Relaxed structures: PtAl with Pd on 6 of 12 Pt sites

The cell and atoms relaxed within their starting symmetry. The learned potential PET-MAD chose the sites of any additives.

The crystal (Al12Pd6Pt6), relaxed in r2SCAN:
{"group": "P3_2", "cell": {"a": 6.878, "c": 8.459}, "sites": [["Al", "3a", 0.1011, 0.0638, 0.3873], ["Al", "3a", 0.2724, 0.7114, 0.718], ["Al", "3a", 0.3349, 0.3309, 0.8441], ["Al", "3a", 0.6047, 0.3731, 0.3849], ["Pd", "3a", 0.0344, 0.4309, 0.9493], ["Pd", "3a", 0.3307, 0.3304, 0.1504], ["Pt", "3a", 0.0681, 0.3044, 0.6191], ["Pt", "3a", 0.3705, 0.1015, 0.6136]]}
